Relaxed structures from a DFT study of Ir(C2H4) adsorbed on Al/Ir-terminated IrAl(110)

They can include metastable forms and reference structures, such as a clean host or a free molecule. Learned potentials proposed many of the starting structures, and made any amorphous part.

A slab (Al32C2H4Ir33), relaxed in rev-vdW-DF2 with the first 32 atoms held:
71
Lattice="10.4141 0 0 -3.4714 9.8185 0 0 0 25" pbc="T T F"
Ir 0.868 1.227 6
Al 3.471 1.227 6
Ir 6.075 1.227 6
Al 8.678 1.227 6
Al 0 3.682 6
Ir 2.603 3.682 6
Al 5.207 3.682 6
Ir 7.81 3.682 6
Ir -0.868 6.136 6
Al 1.736 6.136 6
Ir 4.339 6.136 6
Al 6.943 6.136 6
Al -1.736 8.591 6
Ir 0.868 8.591 6
Al 3.471 8.591 6
Ir 6.075 8.591 6
Al 0 0 8.126
Ir 2.603 0 8.126
Al 5.207 0 8.126
Ir 7.81 0 8.126
Ir -0.868 2.455 8.126
Al 1.736 2.455 8.126
Ir 4.339 2.455 8.126
Al 6.943 2.455 8.126
Al -1.736 4.909 8.126
Ir 0.868 4.909 8.126
Al 3.471 4.909 8.126
Ir 6.075 4.909 8.126
Ir -2.603 7.364 8.126
Al 0 7.364 8.126
Ir 2.603 7.364 8.126
Al 5.207 7.364 8.126
Ir 0.87 1.231 10.195
Ir 6.073 1.22 10.195
Ir 2.601 3.679 10.195
Ir 7.784 3.683 10.21
Ir 4.369 6.12 10.233
Ir -0.878 6.161 10.21
Ir 0.875 8.595 10.195
Ir 6.1 8.568 10.233
Al 3.474 1.226 10.262
Al 8.682 1.226 10.255
Al -0.009 3.688 10.284
Al 5.193 3.661 10.254
Al 1.738 6.133 10.255
Al 6.949 6.132 10.269
Al -1.72 8.611 10.254
Al 3.478 8.586 10.29
Ir 2.615 0.003 12.268
Ir 7.83 0.04 12.274
Ir 4.34 2.443 12.268
Ir 9.541 2.431 12.276
Ir 0.888 4.922 12.276
Ir 6.144 4.867 12.344
Ir -2.541 7.313 12.345
Ir 2.573 7.332 12.274
Al 0.018 0.012 12.485
Al 6.948 2.434 12.529
Al 1.732 2.457 12.517
Al 3.466 4.888 12.485
Al 0.021 7.366 12.529
Al 1.755 9.805 12.516
Al -1.651 4.85 12.559
Al 5.077 7.455 12.604
Ir 6.572 6.399 14.271
H 4.443 6.78 15.91
C 5.46 7.185 15.893
H 5.502 8.279 15.908
C 6.556 6.411 16.377
H 6.393 5.399 16.762
H 7.456 6.905 16.759

A slab (Al32C2H4Ir33), relaxed in rev-vdW-DF2 with the first 32 atoms held:
71
Lattice="10.4141 0 0 -3.4714 9.8185 0 0 0 25" pbc="T T F"
Ir 0.868 1.227 6
Al 3.471 1.227 6
Ir 6.075 1.227 6
Al 8.678 1.227 6
Al 0 3.682 6
Ir 2.603 3.682 6
Al 5.207 3.682 6
Ir 7.81 3.682 6
Ir -0.868 6.136 6
Al 1.736 6.136 6
Ir 4.339 6.136 6
Al 6.943 6.136 6
Al -1.736 8.591 6
Ir 0.868 8.591 6
Al 3.471 8.591 6
Ir 6.075 8.591 6
Al 0 0 8.126
Ir 2.603 0 8.126
Al 5.207 0 8.126
Ir 7.81 0 8.126
Ir -0.868 2.455 8.126
Al 1.736 2.455 8.126
Ir 4.339 2.455 8.126
Al 6.943 2.455 8.126
Al -1.736 4.909 8.126
Ir 0.868 4.909 8.126
Al 3.471 4.909 8.126
Ir 6.075 4.909 8.126
Ir -2.603 7.364 8.126
Al 0 7.364 8.126
Ir 2.603 7.364 8.126
Al 5.207 7.364 8.126
Ir 0.874 1.24 10.188
Ir 6.104 1.206 10.213
Al 0.001 3.707 10.25
Ir 2.605 3.682 10.195
Ir 7.807 3.682 10.193
Al 1.714 6.129 10.246
Ir 4.328 6.131 10.194
Ir -0.897 6.158 10.205
Ir 0.863 8.593 10.199
Ir 6.074 8.591 10.21
Al 3.484 1.228 10.261
Al 8.681 1.226 10.304
Al 5.205 3.663 10.253
Al 6.931 6.138 10.288
Al -1.741 8.594 10.323
Al 3.472 8.586 10.308
Ir 2.662 0.053 12.291
Ir 4.351 2.442 12.272
Ir -0.855 2.562 12.262
Ir 6.045 4.846 12.26
Ir 0.851 4.931 12.272
Ir 2.508 7.309 12.265
Ir 7.748 7.359 12.349
Ir 4.369 9.801 12.337
Al 0.125 0.257 12.434
Al 6.96 2.418 12.495
Al 3.431 4.856 12.545
Al 8.659 4.961 12.51
Al 5.018 7.167 12.519
Al -0.081 7.374 12.526
Al 1.781 9.809 12.503
Al 1.771 2.523 12.558
Ir 6.22 8.559 14.057
H 3.874 9.176 15.415
H 4.3 7.403 15.65
C 4.659 8.433 15.568
C 5.908 8.803 16.132
H 9.574 0.023 16.417
H 6.509 8.059 16.667

A slab (Al32C2H4Ir33), relaxed in rev-vdW-DF2 with the first 32 atoms held:
71
Lattice="10.4141 0 0 -3.4714 9.8185 0 0 0 25" pbc="T T F"
Ir 0.868 1.227 6
Al 3.471 1.227 6
Ir 6.075 1.227 6
Al 8.678 1.227 6
Al 0 3.682 6
Ir 2.603 3.682 6
Al 5.207 3.682 6
Ir 7.81 3.682 6
Ir -0.868 6.136 6
Al 1.736 6.136 6
Ir 4.339 6.136 6
Al 6.943 6.136 6
Al -1.736 8.591 6
Ir 0.868 8.591 6
Al 3.471 8.591 6
Ir 6.075 8.591 6
Al 0 0 8.126
Ir 2.603 0 8.126
Al 5.207 0 8.126
Ir 7.81 0 8.126
Ir -0.868 2.455 8.126
Al 1.736 2.455 8.126
Ir 4.339 2.455 8.126
Al 6.943 2.455 8.126
Al -1.736 4.909 8.126
Ir 0.868 4.909 8.126
Al 3.471 4.909 8.126
Ir 6.075 4.909 8.126
Ir -2.603 7.364 8.126
Al 0 7.364 8.126
Ir 2.603 7.364 8.126
Al 5.207 7.364 8.126
Ir 0.87 1.231 10.195
Ir 6.101 1.226 10.21
Ir 2.601 3.679 10.195
Ir 7.812 3.69 10.195
Ir -0.875 6.132 10.195
Ir 4.314 6.159 10.233
Ir 0.877 8.566 10.21
Ir 6.045 8.607 10.233
Al 3.48 1.221 10.284
Al 8.692 1.249 10.254
Al -0.002 3.684 10.261
Al 5.203 3.683 10.255
Al 1.72 6.116 10.254
Al 6.936 6.142 10.29
Al -1.738 8.594 10.255
Al 3.465 8.596 10.27
Ir 7.742 0.042 12.344
Ir -0.869 2.466 12.268
Ir 4.344 2.478 12.276
Ir 0.857 4.907 12.268
Ir 6.055 4.869 12.274
Ir -2.573 7.396 12.274
Ir 2.542 7.415 12.345
Ir -0.888 9.806 12.276
Al 0.005 0.021 12.484
Al 1.74 2.452 12.518
Al 6.938 2.475 12.529
Al 3.453 4.898 12.485
Al 8.659 4.923 12.516
Al -0.021 7.362 12.529
Al 5.123 0.06 12.559
Al 5.336 7.272 12.605
Ir 3.842 8.331 14.272
H 4.914 6.457 15.914
C 4.957 7.55 15.895
H 5.973 7.956 15.909
C 3.861 8.326 16.378
H 2.962 7.833 16.763
H 4.025 9.339 16.758

A slab (Al32C2H4Ir33), relaxed in rev-vdW-DF2 with the first 32 atoms held:
71
Lattice="10.4141 0 0 -3.4714 9.8185 0 0 0 25" pbc="T T F"
Ir 0.868 1.227 6
Al 3.471 1.227 6
Ir 6.075 1.227 6
Al 8.678 1.227 6
Al 0 3.682 6
Ir 2.603 3.682 6
Al 5.207 3.682 6
Ir 7.81 3.682 6
Ir -0.868 6.136 6
Al 1.736 6.136 6
Ir 4.339 6.136 6
Al 6.943 6.136 6
Al -1.736 8.591 6
Ir 0.868 8.591 6
Al 3.471 8.591 6
Ir 6.075 8.591 6
Al 0 0 8.126
Ir 2.603 0 8.126
Al 5.207 0 8.126
Ir 7.81 0 8.126
Ir -0.868 2.455 8.126
Al 1.736 2.455 8.126
Ir 4.339 2.455 8.126
Al 6.943 2.455 8.126
Al -1.736 4.909 8.126
Ir 0.868 4.909 8.126
Al 3.471 4.909 8.126
Ir 6.075 4.909 8.126
Ir -2.603 7.364 8.126
Al 0 7.364 8.126
Ir 2.603 7.364 8.126
Al 5.207 7.364 8.126
Ir 0.898 1.206 10.213
Ir 6.081 1.24 10.188
Ir 2.6 3.681 10.193
Ir 7.813 3.681 10.196
Ir -0.879 6.131 10.194
Al 6.921 6.128 10.246
Ir 4.31 6.158 10.205
Ir 0.868 8.591 10.21
Ir 6.07 8.593 10.198
Al 3.474 1.225 10.304
Al 8.691 1.228 10.261
Al -0.002 3.663 10.253
Al 5.209 3.707 10.25
Al 1.724 6.137 10.287
Al -1.735 8.586 10.308
Al 3.466 8.594 10.323
Ir 7.87 0.053 12.291
Ir -0.856 2.441 12.272
Ir 4.352 2.561 12.263
Ir 0.838 4.846 12.259
Ir 6.058 4.931 12.272
Ir 7.716 7.309 12.265
Ir 2.541 7.357 12.348
Ir -0.838 9.8 12.337
Al 5.332 0.256 12.437
Al 1.754 2.417 12.495
Al 8.639 4.856 12.545
Al 3.453 4.96 12.51
Al -0.189 7.168 12.517
Al 5.126 7.373 12.526
Al -3.426 9.808 12.503
Al 6.978 2.522 12.558
Ir 1.016 8.553 14.059
H -1.319 9.192 15.422
H -0.933 7.408 15.628
C -0.551 8.43 15.564
C 0.705 8.764 16.137
H 0.921 9.792 16.442
H 1.288 7.996 16.659

A slab (Al32C2H4Ir33), relaxed in rev-vdW-DF2 with the first 32 atoms held:
71
Lattice="10.4141 0 0 -3.4714 9.8185 0 0 0 25" pbc="T T F"
Ir 0.868 1.227 6
Al 3.471 1.227 6
Ir 6.075 1.227 6
Al 8.678 1.227 6
Al 0 3.682 6
Ir 2.603 3.682 6
Al 5.207 3.682 6
Ir 7.81 3.682 6
Ir -0.868 6.136 6
Al 1.736 6.136 6
Ir 4.339 6.136 6
Al 6.943 6.136 6
Al -1.736 8.591 6
Ir 0.868 8.591 6
Al 3.471 8.591 6
Ir 6.075 8.591 6
Al 0 0 8.126
Ir 2.603 0 8.126
Al 5.207 0 8.126
Ir 7.81 0 8.126
Ir -0.868 2.455 8.126
Al 1.736 2.455 8.126
Ir 4.339 2.455 8.126
Al 6.943 2.455 8.126
Al -1.736 4.909 8.126
Ir 0.868 4.909 8.126
Al 3.471 4.909 8.126
Ir 6.075 4.909 8.126
Ir -2.603 7.364 8.126
Al 0 7.364 8.126
Ir 2.603 7.364 8.126
Al 5.207 7.364 8.126
Ir 0.894 1.226 10.21
Ir 6.077 1.23 10.195
Ir 2.605 3.69 10.195
Ir 7.808 3.679 10.195
Ir 4.332 6.132 10.195
Ir -0.893 6.159 10.233
Ir 0.838 8.607 10.233
Ir 6.084 8.566 10.21
Al 3.485 1.248 10.254
Al 8.687 1.221 10.284
Al -0.004 3.683 10.255
Al 5.205 3.683 10.261
Al 1.729 6.141 10.29
Al 6.927 6.116 10.254
Al -1.742 8.596 10.27
Al 3.47 8.594 10.255
Ir 2.533 0.041 12.345
Ir -0.863 2.478 12.276
Ir 4.338 2.466 12.268
Ir 0.848 4.869 12.274
Ir 6.063 4.906 12.268
Ir 2.635 7.396 12.274
Ir 7.748 7.415 12.345
Ir 4.319 9.806 12.276
Al 5.212 0.021 12.484
Al 1.731 2.475 12.53
Al 6.947 2.452 12.517
Al 3.452 4.923 12.516
Al 8.66 4.898 12.484
Al 5.186 7.362 12.529
Al 10.329 0.06 12.559
Al 0.13 7.272 12.603
Ir -1.362 8.325 14.271
H -0.29 6.435 15.896
C -0.246 7.528 15.886
H 0.771 7.933 15.902
C -1.34 8.301 16.377
H -2.238 7.807 16.76
H -1.173 9.311 16.766
